Relaxed structures from a DFT study of the Σ13 (320)[001] symmetric tilt grain boundary in fluorite CoSi2

They can include metastable forms and reference structures, such as a clean host or a free molecule. Learned potentials proposed many of the starting structures, and made any amorphous part.

One form of the boundary (32 Co and 64 Si atoms), relaxed in r2SCAN:
96
Lattice="5.3155 0 0 -2.6578 9.5827 0 0 0 23.4628" pbc="T T T"
Si -1.401 7.758 0.128
Si 1.401 7.758 0.128
Co 0 9.516 0.512
Si 1.32 1.824 0.747
Si 3.995 1.824 0.747
Co 2.658 3.647 1.129
Si -1.399 5.467 1.607
Si 1.399 5.467 1.607
Co 0 7.404 2.036
Co 2.658 7.358 2.142
Si -1.355 9.277 2.37
Si 1.355 9.277 2.37
Co 0 1.506 2.617
Si 1.266 3.348 2.909
Si 4.05 3.348 2.909
Co 0 5.331 3.487
Si -1.44 7.048 4.153
Si 1.44 7.048 4.153
Co 0 8.742 4.299
Si 1.355 1.063 4.443
Si 3.961 1.063 4.443
Co 2.658 2.975 4.605
Si 1.393 4.806 5.142
Si 3.923 4.806 5.142
Co 0 0.864 6.322
Si 1.308 2.668 6.34
Si 4.008 2.668 6.34
Si -1.317 8.548 6.345
Si 1.317 8.548 6.345
Co 2.658 6.507 6.351
Si 1.396 4.817 7.553
Si 3.919 4.817 7.553
Co 2.658 2.973 8.067
Si 1.35 1.057 8.228
Si 3.965 1.057 8.228
Co 0 8.759 8.292
Si -1.374 7.032 8.7
Si 1.374 7.032 8.7
Co 0 5.216 9.223
Si 1.291 3.319 9.792
Si 4.025 3.319 9.792
Co 0 1.431 10.034
Si -1.277 9.186 10.304
Si 1.277 9.186 10.304
Co 2.658 7.366 10.58
Si -1.349 5.535 11.073
Si 1.349 5.535 11.073
Co 2.658 3.653 11.628
Si 1.256 1.825 11.86
Si 4.059 1.825 11.86
Co 2.658 0.067 12.243
Si -1.338 7.759 12.478
Si 1.338 7.759 12.478
Co 0 5.936 12.86
Si 1.259 4.116 13.338
Si 4.057 4.116 13.338
Co 2.658 2.179 13.768
Co 0 2.224 13.874
Si 1.303 0.306 14.102
Si 4.012 0.306 14.102
Co 2.658 8.077 14.348
Si -1.392 6.234 14.64
Si 1.392 6.234 14.64
Co 2.658 4.252 15.218
Si 1.218 2.534 15.884
Si 4.098 2.534 15.884
Co 2.658 0.841 16.031
Si -1.303 8.52 16.174
Si 1.303 8.52 16.174
Co 0 6.608 16.336
Si -1.265 4.777 16.873
Si 1.265 4.777 16.873
Si 1.341 1.035 18.076
Si 3.975 1.035 18.076
Co 0 3.076 18.082
Si -1.35 6.915 18.071
Si 1.35 6.915 18.071
Co 2.658 8.719 18.053
Si -1.261 4.766 19.284
Si 1.261 4.766 19.284
Co 0 6.61 19.799
Co 2.658 0.824 20.023
Si -1.307 8.526 19.96
Si 1.307 8.526 19.96
Si 1.284 2.55 20.432
Si 4.032 2.55 20.432
Co 2.658 4.367 20.954
Si -1.367 6.264 21.523
Si 1.367 6.264 21.523
Co 2.658 8.152 21.766
Si 1.381 0.397 22.036
Si 3.935 0.397 22.036
Co 0 2.217 22.311
Si 1.309 4.048 22.804
Si 4.007 4.048 22.804
Co 0 5.93 23.359

One form of the boundary (34 Co and 68 Si atoms), relaxed in r2SCAN:
102
Lattice="5.3155 0 0 -2.6578 9.5827 0 0 0 25.0473" pbc="T T T"
Si 0.047 4.791 0.141
Si 2.611 4.791 0.141
Co -1.329 6.593 0.547
Si -0.029 8.471 0.857
Si 2.686 8.471 0.857
Co 1.329 0.775 1.22
Si -0.021 2.618 1.605
Si 2.678 2.618 1.605
Co 1.329 4.432 2.099
Si -0.044 6.234 2.404
Si 2.702 6.234 2.404
Co 1.329 8.081 2.658
Si -0.045 0.383 2.971
Si 2.703 0.383 2.971
Co 3.987 2.29 3.514
Si 0.025 4.11 3.963
Si 2.633 4.11 3.963
Si 0.033 7.695 4.437
Si 2.625 7.695 4.437
Co -1.329 5.839 4.507
Co -1.329 9.543 4.73
Si 0.076 1.893 5.177
Si 2.582 1.893 5.177
Co 1.329 3.499 6.403
Si 0.037 5.452 6.403
Si 2.621 5.452 6.403
Co 1.329 7.446 6.403
Co -1.329 7.561 6.403
Si 0.134 9.398 6.403
Si 2.524 9.398 6.403
Si 0.076 1.893 7.628
Si 2.582 1.893 7.628
Co -1.329 9.543 8.076
Co -1.329 5.839 8.298
Si 0.033 7.695 8.368
Si 2.625 7.695 8.368
Si 0.025 4.11 8.842
Si 2.633 4.11 8.842
Co 3.987 2.29 9.291
Si -0.045 0.383 9.834
Si 2.703 0.383 9.834
Co 1.329 8.081 10.147
Si -0.044 6.234 10.401
Si 2.702 6.234 10.401
Co 1.329 4.432 10.706
Si -0.021 2.618 11.2
Si 2.678 2.618 11.2
Co 1.329 0.775 11.586
Si -0.029 8.471 11.948
Si 2.686 8.471 11.948
Co -1.329 6.593 12.259
Si 0.047 4.791 12.664
Si 2.611 4.791 12.664
Co 3.987 2.99 13.07
Si -0.029 1.112 13.381
Si 2.686 1.112 13.381
Co 1.329 8.807 13.743
Si -0.021 6.964 14.129
Si 2.678 6.964 14.129
Co 1.329 5.151 14.623
Si -0.044 3.349 14.928
Si 2.702 3.349 14.928
Co 1.329 1.502 15.182
Si -0.045 9.2 15.495
Si 2.703 9.2 15.495
Co -1.329 7.292 16.038
Si 0.025 5.472 16.487
Si 2.633 5.472 16.487
Si 0.033 1.888 16.961
Si 2.625 1.888 16.961
Co 3.987 3.744 17.03
Co 3.987 0.04 17.253
Si 0.076 7.69 17.701
Si 2.582 7.69 17.701
Si 0.134 0.185 18.926
Si 2.524 0.185 18.926
Co 3.987 2.021 18.926
Co 1.329 2.136 18.926
Si 0.037 4.131 18.926
Si 2.621 4.131 18.926
Co 1.329 6.084 18.926
Si 0.076 7.69 20.152
Si 2.582 7.69 20.152
Co 3.987 0.04 20.599
Co 3.987 3.744 20.822
Si 0.033 1.888 20.892
Si 2.625 1.888 20.892
Si 0.025 5.472 21.366
Si 2.633 5.472 21.366
Co -1.329 7.292 21.815
Si -0.045 9.2 22.358
Si 2.703 9.2 22.358
Co 1.329 1.502 22.671
Si -0.044 3.349 22.925
Si 2.702 3.349 22.925
Co 1.329 5.151 23.23
Si -0.021 6.964 23.724
Si 2.678 6.964 23.724
Co 1.329 8.807 24.109
Si -0.029 1.112 24.472
Si 2.686 1.112 24.472
Co 3.987 2.99 24.782

One form of the boundary (68 Co and 136 Si atoms), relaxed in r2SCAN:
204
Lattice="10.6311 0 0 2.6578 9.5827 0 0 0 25.198" pbc="T T T"
Si 2.612 8.485 0.127
Si 5.352 8.489 0.127
Si 7.977 8.465 0.165
Si 10.636 8.459 0.167
Co 4.005 0.774 0.483
Co 9.282 0.771 0.47
Si 2.647 2.603 0.863
Si 5.332 2.608 0.866
Si 7.964 2.612 0.899
Si 10.631 2.607 0.894
Co 3.988 4.489 1.292
Co 9.301 4.438 1.374
Si 2.622 6.291 1.623
Si 5.352 6.295 1.62
Si 7.907 6.227 1.698
Si 10.697 6.223 1.701
Co 3.985 8.125 1.925
Co 9.303 8.028 2.022
Si 2.621 0.388 2.244
Si 7.918 0.366 2.241
Si 10.665 0.396 2.232
Si 5.369 0.354 2.254
Co 1.336 2.246 2.787
Co 6.632 2.24 2.785
Si 2.581 4.03 3.011
Si 5.399 4.037 3.015
Si 8.005 4.088 3.262
Si 10.59 4.086 3.262
Co 6.538 5.845 3.661
Co 12.067 5.822 3.668
Si 5.32 7.752 3.75
Si 10.663 7.648 3.828
Si 2.662 7.723 3.752
Si 7.934 7.677 3.824
Co 3.995 0.05 3.989
Co 11.948 9.577 3.967
Co 3.985 5.352 4.142
Si 8.026 1.844 4.448
Si 10.565 1.84 4.442
Si 2.745 1.922 4.516
Si 5.233 1.928 4.523
Co 9.3 3.565 5.32
Si 7.885 5.566 5.509
Si 10.715 5.564 5.511
Co 3.986 7.45 5.657
Si 2.689 9.291 5.704
Si 5.283 9.29 5.707
Si 8.005 9.291 5.711
Si 10.598 9.29 5.709
Co 9.301 7.45 5.758
Si 2.57 5.566 5.907
Si 5.4 5.564 5.904
Co 3.984 3.565 6.096
Si 8.06 1.922 6.899
Si 10.549 1.928 6.892
Si 2.71 1.844 6.968
Si 5.25 1.84 6.974
Co 9.3 5.352 7.273
Co 9.311 0.05 7.427
Co 6.633 9.577 7.448
Si 5.348 7.648 7.588
Si 2.618 7.677 7.592
Co 6.752 5.822 7.748
Si 7.977 7.723 7.664
Si 10.635 7.752 7.666
Co 11.854 5.845 7.755
Si 2.689 4.088 8.154
Si 5.275 4.086 8.154
Si 7.897 4.03 8.405
Si 10.714 4.037 8.401
Co 1.317 2.24 8.631
Co 6.652 2.246 8.629
Si 2.602 0.366 9.175
Si 5.349 0.396 9.184
Si 7.937 0.388 9.172
Si 10.685 0.354 9.162
Co 3.988 8.028 9.394
Co 9.301 8.125 9.491
Si 2.591 6.227 9.718
Si 5.381 6.223 9.715
Si 7.937 6.291 9.792
Si 10.667 6.295 9.795
Co 3.985 4.438 10.041
Co 9.303 4.489 10.124
Si 2.649 2.612 10.517
Si 5.315 2.607 10.522
Si 10.648 2.608 10.55
Si 7.963 2.603 10.553
Co 3.967 0.771 10.945
Co 9.321 0.774 10.932
Si 5.32 8.459 11.249
Si 2.662 8.465 11.251
Si 7.928 8.485 11.289
Si 10.667 8.489 11.289
Co 6.621 6.607 11.626
Co 11.984 6.616 11.628
Si 2.708 4.794 12.006
Si 5.266 4.789 12.008
Si 7.963 4.789 12.008
Si 10.641 4.794 12.007
Co 1.352 2.976 12.388
Co 6.621 2.966 12.387
Si 7.937 1.094 12.726
Si 10.676 1.098 12.726
Si 2.653 1.123 12.766
Si 5.312 1.117 12.764
Co 4.006 8.811 13.069
Co 9.284 8.808 13.082
Si 2.658 6.976 13.493
Si 5.325 6.971 13.498
Si 7.956 6.975 13.465
Si 10.642 6.98 13.462
Co 9.301 5.094 13.891
Co 3.988 5.145 13.973
Si 7.937 3.288 14.219
Si 10.667 3.291 14.222
Si 2.592 3.36 14.3
Si 5.382 3.356 14.297
Co 9.304 1.458 14.524
Co 3.986 1.555 14.621
Si 2.624 9.187 14.831
Si 5.371 9.217 14.84
Si 10.667 9.194 14.843
Si 7.92 9.229 14.853
Co 6.657 7.342 15.384
Co 11.953 7.337 15.386
Si 7.89 5.545 15.614
Si 10.707 5.553 15.61
Si 2.698 5.497 15.861
Si 5.284 5.495 15.861
Si 7.969 1.831 16.349
Co 6.75 3.738 16.26
Co 1.222 3.761 16.267
Si 2.626 1.935 16.427
Si 5.355 1.905 16.423
Si 10.627 1.86 16.351
Co 1.34 0.006 16.567
Co 9.294 9.532 16.588
Co 9.304 4.23 16.741
Si 2.724 7.743 17.041
Si 5.263 7.739 17.047
Si 8.055 7.655 17.123
Si 10.544 7.661 17.115
Co 3.989 6.018 17.919
Si 2.573 4.019 18.11
Si 5.404 4.017 18.108
Si 2.691 0.292 18.308
Si 5.284 0.291 18.311
Si 8.006 0.292 18.306
Si 10.599 0.291 18.303
Co 9.303 2.132 18.256
Co 3.987 2.132 18.358
Si 7.889 4.019 18.504
Si 10.719 4.017 18.506
Co 9.305 6.018 18.695
Si 2.74 7.655 19.491
Si 5.229 7.661 19.498
Si 8.039 7.743 19.573
Si 10.579 7.739 19.567
Co 3.989 4.23 19.872
Co 6.656 0.006 20.047
Co 3.978 9.532 20.026
Si 7.941 1.935 20.187
Si 10.67 1.905 20.191
Si 2.654 1.831 20.265
Si 5.311 1.86 20.263
Co 6.537 3.761 20.347
Co 1.435 3.738 20.354
Si 8.014 5.497 20.753
Si 10.599 5.495 20.753
Si 2.574 5.545 21
Si 5.392 5.553 21.004
Co 6.637 7.337 21.228
Co 11.972 7.342 21.23
Si 2.604 9.229 21.761
Si 5.352 9.194 21.771
Si 7.94 9.187 21.783
Si 10.687 9.217 21.774
Co 9.301 1.555 21.993
Co 3.988 1.458 22.09
Si 7.907 3.36 22.314
Si 10.698 3.356 22.317
Si 2.622 3.288 22.394
Si 5.351 3.291 22.391
Co 9.303 5.145 22.64
Co 3.985 5.094 22.723
Si 2.641 6.975 23.149
Si 7.973 6.976 23.121
Si 10.64 6.971 23.116
Si 5.326 6.98 23.152
Co 3.968 8.808 23.531
Co 9.322 8.811 23.544
Si 7.968 1.123 23.848
Si 2.621 1.094 23.888
Si 5.361 1.098 23.888
Si 10.627 1.117 23.85
Co 1.305 2.966 24.227
Co 6.668 2.976 24.225
Si 2.648 4.789 24.606
Si 5.326 4.794 24.607
Si 8.023 4.794 24.607
Si 10.581 4.789 24.605
Co 6.668 6.616 24.986
Co 11.937 6.607 24.987

One form of the boundary (32 Co and 64 Si atoms), relaxed in r2SCAN:
96
Lattice="5.3155 0 0 -2.6578 9.5827 0 0 0 23.5176" pbc="T T T"
Co 3.987 0.469 0.517
Si 0.032 2.283 1.02
Si 2.626 2.283 1.02
Co 3.987 4.015 1.423
Si -0.023 5.905 1.432
Si 2.68 5.905 1.432
Co -1.329 7.81 1.624
Si 0.077 0.065 2.172
Si 2.58 0.065 2.172
Co 1.329 5.681 3.301
Si -0.014 3.775 3.382
Si 2.672 3.775 3.382
Si 0.004 7.482 3.36
Si 2.654 7.482 3.36
Co 1.329 1.747 3.465
Si 0.07 0.035 4.581
Si 2.588 0.035 4.581
Co -1.329 7.744 5.141
Si 0.057 5.835 5.184
Si 2.601 5.835 5.184
Co 3.987 4.063 5.418
Si 0.045 2.277 5.717
Si 2.613 2.277 5.717
Co 3.987 0.489 6.213
Si 0.108 8.198 6.784
Si 2.549 8.198 6.784
Co -1.329 6.193 7.092
Co 1.329 6.245 7.114
Si 0.031 4.309 7.381
Si 2.627 4.309 7.381
Co 1.329 2.499 7.629
Si 0.006 0.71 8.12
Si 2.652 0.71 8.12
Co -1.329 8.366 8.536
Si 0.07 6.616 9.064
Si 2.588 6.616 9.064
Co -1.329 4.804 9.218
Si -0.001 2.916 9.532
Si 2.659 2.916 9.532
Co 3.987 1.048 9.926
Si -0.008 8.798 10.394
Si 2.666 8.798 10.394
Co 1.329 6.989 10.944
Si -0.048 5.154 11.152
Si 2.706 5.154 11.152
Co 1.329 3.318 11.364
Si 0.066 1.434 11.679
Si 2.592 1.434 11.679
Co -1.329 9.114 12.276
Si 0.032 7.3 12.779
Si 2.626 7.3 12.779
Si -0.023 3.678 13.191
Si 2.68 3.678 13.191
Co -1.329 5.568 13.182
Co 3.987 1.773 13.383
Si 0.077 9.518 13.931
Si 2.58 9.518 13.931
Si 0.004 2.101 15.118
Si 2.654 2.101 15.118
Co 1.329 3.902 15.06
Si -0.014 5.808 15.141
Si 2.672 5.808 15.141
Co 1.329 7.836 15.223
Si 0.07 9.548 16.34
Si 2.588 9.548 16.34
Co 3.987 1.838 16.9
Si 0.057 3.748 16.943
Si 2.601 3.748 16.943
Co -1.329 5.52 17.177
Si 0.045 7.306 17.476
Si 2.613 7.306 17.476
Co -1.329 9.093 17.971
Si 0.108 1.385 18.543
Si 2.549 1.385 18.543
Co 1.329 3.338 18.873
Co 3.987 3.39 18.851
Si 0.031 5.274 19.139
Si 2.627 5.274 19.139
Co 1.329 7.084 19.388
Si 0.006 8.873 19.879
Si 2.652 8.873 19.879
Co 3.987 1.217 20.295
Si 0.07 2.967 20.823
Si 2.588 2.967 20.823
Co 3.987 4.779 20.977
Si -0.001 6.666 21.291
Si 2.659 6.666 21.291
Co -1.329 8.535 21.685
Si -0.008 0.785 22.152
Si 2.666 0.785 22.152
Co 1.329 2.593 22.703
Si -0.048 4.429 22.911
Si 2.706 4.429 22.911
Co 1.329 6.264 23.122
Si 0.066 8.149 23.438
Si 2.592 8.149 23.438

One form of the boundary (34 Co and 68 Si atoms), relaxed in r2SCAN:
102
Lattice="5.3155 0 0 -2.6578 9.5827 0 0 0 25.4271" pbc="T T T"
Si -1.337 6.004 0.135
Si 1.337 6.004 0.135
Co 2.658 7.854 0.514
Si 1.357 0.092 0.886
Si 3.958 0.092 0.886
Co 0 1.907 1.309
Si 1.311 3.774 1.634
Si 4.005 3.774 1.634
Co 0 5.648 1.956
Si -1.349 7.469 2.355
Si 1.349 7.469 2.355
Co 0 9.32 2.823
Si 1.291 1.58 3.157
Si 4.024 1.58 3.157
Co 2.658 3.395 3.465
Si -1.364 5.263 3.749
Si 1.364 5.263 3.749
Co 2.658 7.119 4.282
Si -1.361 8.981 4.519
Si 1.361 8.981 4.519
Co 0 1.189 5.162
Si 1.307 3.044 5.258
Si 4.008 3.044 5.258
Co 0 4.963 5.519
Si -1.234 6.811 6.105
Si 1.234 6.811 6.105
Co 2.658 8.628 6.354
Co 2.658 2.616 7.157
Si 1.375 4.529 7.25
Si 3.94 4.529 7.25
Si 1.313 0.683 7.489
Si 4.002 0.683 7.489
Co 0 8.285 7.757
Si -1.283 6.562 8.614
Si 1.283 6.562 8.614
Co 0 4.687 9.007
Si 1.34 2.816 9.149
Si 3.976 2.816 9.149
Co 0 0.997 9.402
Si -1.282 8.804 9.824
Si 1.282 8.804 9.824
Co 2.658 6.982 10.28
Si -1.359 5.087 10.769
Si 1.359 5.087 10.769
Co 2.658 3.201 10.988
Si 1.294 1.372 11.343
Si 4.022 1.372 11.343
Co 0 9.137 11.714
Si -1.339 7.31 12.159
Si 1.339 7.31 12.159
Co 0 5.457 12.55
Si 1.32 3.578 12.849
Si 3.995 3.578 12.849
Co 0 1.729 13.227
Si -1.301 9.491 13.6
Si 1.301 9.491 13.6
Co 2.658 7.676 14.022
Si -1.347 5.809 14.347
Si 1.347 5.809 14.347
Co 2.658 3.935 14.669
Si 1.309 2.114 15.069
Si 4.007 2.114 15.069
Co 2.658 0.263 15.537
Si -1.366 8.003 15.87
Si 1.366 8.003 15.87
Co 0 6.188 16.178
Si 1.294 4.32 16.462
Si 4.022 4.32 16.462
Co 0 2.464 16.996
Si 1.296 0.602 17.232
Si 4.019 0.602 17.232
Co 2.658 8.393 17.876
Si -1.351 6.539 17.972
Si 1.351 6.539 17.972
Co 2.658 4.62 18.233
Si 1.424 2.772 18.819
Si 3.892 2.772 18.819
Co 0 0.955 19.067
Co 0 6.967 19.87
Si -1.283 5.054 19.963
Si 1.283 5.054 19.963
Si -1.345 8.9 20.202
Si 1.345 8.9 20.202
Co 2.658 1.298 20.47
Si 1.375 3.021 21.327
Si 3.941 3.021 21.327
Co 2.658 4.896 21.721
Si -1.318 6.767 21.863
Si 1.318 6.767 21.863
Co 2.658 8.586 22.116
Si 1.376 0.778 22.538
Si 3.939 0.778 22.538
Co 0 2.6 22.993
Si 1.298 4.495 23.482
Si 4.017 4.495 23.482
Co 0 6.381 23.701
Si -1.364 8.211 24.057
Si 1.364 8.211 24.057
Co 2.658 0.446 24.427
Si 1.319 2.273 24.873
Si 3.997 2.273 24.873
Co 2.658 4.126 25.264

The cleaved cell (32 Co and 64 Si atoms, net moment 1.9 μB), relaxed in r2SCAN:
96
Lattice="5.3155 0 0 -2.6578 9.5827 0 0 0 36.4628" pbc="T T F"
Si 1.424 2.507 6.914
Si 3.893 2.507 6.914
Co 0.001 0.768 7.164
Si -1.335 8.493 7.615
Si 1.337 8.493 7.615
Co 2.658 6.616 7.902
Si 1.318 4.744 8.208
Si 3.999 4.744 8.208
Co 2.658 2.903 8.801
Si 1.309 1.066 9.019
Si 4.008 1.066 9.019
Co 0.001 8.833 9.462
Si -1.346 6.983 9.72
Si 1.347 6.983 9.72
Co 0.001 5.146 10.084
Si 1.317 3.323 10.548
Si 4 3.323 10.548
Co 0.001 1.455 10.873
Si -1.32 9.2 11.277
Si 1.322 9.2 11.277
Co 2.658 7.353 11.582
Si -1.345 5.505 11.926
Si 1.347 5.505 11.926
Co 2.658 3.629 12.453
Si 1.253 1.828 12.713
Si 4.064 1.828 12.713
Co 2.658 0.08 13.181
Si -1.317 7.757 13.405
Si 1.318 7.757 13.405
Co 0.001 5.914 13.735
Si 1.269 4.102 14.193
Si 4.048 4.102 14.193
Co 2.658 2.194 14.628
Co 0.001 2.224 14.738
Si 1.293 0.317 15.005
Si 4.024 0.317 15.005
Co 2.658 8.074 15.261
Si -1.387 6.223 15.52
Si 1.389 6.223 15.52
Co 2.658 4.261 16.09
Si 1.221 2.538 16.741
Si 4.096 2.538 16.741
Co 2.658 0.847 16.923
Si -1.297 8.52 17.069
Si 1.298 8.52 17.069
Co 0.001 6.603 17.222
Si -1.266 4.772 17.754
Si 1.267 4.772 17.754
Co 2.658 8.716 18.94
Si 1.339 1.037 18.953
Si 3.978 1.037 18.953
Co 0.001 3.082 18.958
Si -1.35 6.91 18.958
Si 1.352 6.91 18.958
Si -1.262 4.762 20.174
Si 1.264 4.762 20.174
Co 0.001 6.604 20.686
Si -1.298 8.528 20.835
Si 1.299 8.528 20.835
Co 2.658 0.825 20.895
Si 1.287 2.547 21.306
Si 4.03 2.547 21.306
Co 2.658 4.356 21.85
Si -1.373 6.257 22.408
Si 1.374 6.257 22.408
Co 2.658 8.15 22.625
Si 1.373 0.404 22.911
Si 3.944 0.404 22.911
Co 0.001 2.224 23.171
Si 1.319 4.04 23.718
Si 3.998 4.04 23.718
Co 0.001 5.922 24.223
Si -1.393 7.779 24.459
Si 1.394 7.779 24.459
Co 0.001 9.545 24.822
Si 1.31 1.835 25.089
Si 4.007 1.835 25.089
Co 2.658 3.629 25.549
Si -1.43 5.483 25.932
Si 1.431 5.483 25.932
Co 0.001 7.422 26.351
Co 2.658 7.402 26.409
Si -1.359 9.343 26.719
Si 1.36 9.343 26.719
Co 0.001 1.592 26.941
Si 1.335 3.381 27.427
Si 3.982 3.381 27.427
Co 0.001 5.279 27.635
Si -1.393 7.072 28.442
Si 1.395 7.072 28.442
Co 0.001 8.918 28.501
Si 1.319 1.221 28.839
Si 3.998 1.221 28.839
Co 2.658 3.092 29.262
Si -1.222 4.82 29.548
Si 1.224 4.82 29.548

The cleaved cell (32 Co and 64 Si atoms, net moment 1.1 μB), relaxed in r2SCAN:
96
Lattice="5.3155 0 0 -2.6578 9.5827 0 0 0 36.4628" pbc="T T F"
Si -1.229 4.8 6.93
Si 1.23 4.8 6.93
Co 2.658 3.065 7.222
Si 1.383 1.183 7.628
Si 3.934 1.183 7.628
Co 0.001 8.876 7.957
Si -1.323 6.985 8.161
Si 1.325 6.985 8.161
Co 0.001 5.139 8.864
Si 1.343 3.319 9.066
Si 3.974 3.319 9.066
Co 0.001 1.474 9.426
Si -1.304 9.23 9.766
Si 1.305 9.23 9.766
Co 2.658 7.386 10.049
Si -1.408 5.52 10.527
Si 1.409 5.52 10.527
Co 2.658 3.605 10.993
Si 1.252 1.811 11.258
Si 4.065 1.811 11.258
Co 2.658 0.061 11.692
Si -1.331 7.761 11.918
Si 1.332 7.761 11.918
Co 0.001 5.915 12.274
Si 1.265 4.084 12.739
Si 4.052 4.084 12.739
Co 2.658 2.177 13.166
Co 0.001 2.203 13.292
Si 1.3 0.295 13.529
Si 4.017 0.295 13.529
Co 2.658 8.055 13.785
Si -1.392 6.209 14.058
Si 1.394 6.209 14.058
Co 2.658 4.241 14.627
Si 1.221 2.516 15.287
Si 4.096 2.516 15.287
Co 2.658 0.824 15.454
Si -1.297 8.502 15.596
Si 1.298 8.502 15.596
Co 0.001 6.581 15.753
Si -1.265 4.751 16.293
Si 1.267 4.751 16.293
Si 1.339 1.022 17.492
Si 3.978 1.022 17.492
Co 0.001 3.064 17.504
Si -1.353 6.893 17.487
Si 1.355 6.893 17.487
Co 2.658 8.701 17.466
Si -1.262 4.747 18.712
Si 1.263 4.747 18.712
Co 0.001 6.594 19.213
Co 2.658 0.819 19.438
Si -1.295 8.521 19.359
Si 1.296 8.521 19.359
Si 1.288 2.542 19.87
Si 4.029 2.542 19.87
Co 2.658 4.353 20.391
Si -1.369 6.248 20.939
Si 1.371 6.248 20.939
Co 2.658 8.148 21.142
Si 1.368 0.401 21.441
Si 3.949 0.401 21.441
Co 0.001 2.217 21.748
Si 1.321 4.041 22.261
Si 3.996 4.041 22.261
Co 0.001 5.908 22.769
Si -1.388 7.767 22.961
Si 1.39 7.767 22.961
Co 0.001 9.543 23.345
Si 1.312 1.847 23.656
Si 4.005 1.847 23.656
Co 2.658 3.643 24.089
Si -1.397 5.476 24.516
Si 1.399 5.476 24.516
Co 0.001 7.414 24.848
Co 2.658 7.4 24.9
Si -1.395 9.34 25.192
Si 1.396 9.34 25.192
Co 0.001 1.591 25.56
Si 1.295 3.42 25.951
Si 4.022 3.42 25.951
Co 0.001 5.32 26.365
Si -1.411 7.049 26.862
Si 1.413 7.049 26.862
Co 0.001 8.864 26.92
Si 1.317 1.115 27.414
Si 4 1.115 27.414
Co 2.658 2.966 27.68
Si -1.312 4.811 28.25
Si 1.314 4.811 28.25
Co 2.658 6.673 28.676
Si -1.27 8.566 28.89
Si 1.271 8.566 28.89
Co 0.001 0.816 29.259
Si 1.418 2.536 29.533
Si 3.899 2.536 29.533
